Relaxed structures from a DFT study of the gas-phase silylation Rh(acac)(cod) + SiH4 → Rh(SiH3)(cod) + Hacac; Hacac: acetylacetone (enol), acac: acetylacetonate, cod: 1,5-cyclooctadiene

They can include metastable forms and fragments. Learned potentials proposed many of the starting structures.

An intermediate (13 C, 23 H, 2 O, 1 Rh and 1 Si atoms, singlet), relaxed in ωB97X-D3(BJ):
40
pbc="F F F"
Rh -0.538 0.254 -0.006
C 0.708 0.265 -4.144
H 0.839 -0.504 -4.917
H 1.624 0.869 -4.067
H -0.108 0.945 -4.436
C 0.387 -0.321 -2.789
O 0.277 0.557 -1.866
C 0.269 -1.706 -2.651
H 0.405 -2.304 -3.552
C 0.108 -2.41 -1.428
C 0.185 -3.924 -1.457
H -0.735 -4.336 -1.016
H 0.318 -4.326 -2.47
H 1.026 -4.249 -0.824
O -0.074 -1.899 -0.295
C 1.515 0.227 1.044
H 2.098 -0.306 0.288
C 1.193 1.538 0.797
H 1.558 1.984 -0.134
C 0.615 2.501 1.812
H 1.417 2.847 2.491
H 0.274 3.391 1.265
C -0.56 1.932 2.624
H -0.204 1.465 3.555
H -1.208 2.765 2.938
C -1.415 0.916 1.87
H -2.445 1.224 1.686
C -1.182 -0.462 1.886
H -2.038 -1.112 1.681
C -0.017 -1.157 2.56
H 0.05 -2.163 2.125
H -0.247 -1.289 3.634
C 1.342 -0.449 2.391
H 2.142 -1.194 2.516
H 1.496 0.293 3.189
Si -1.607 2.162 -0.758
H -2.136 1.989 -2.137
H -2.747 2.681 0.055
H -0.627 3.286 -0.842
H -1.958 0.018 -0.618
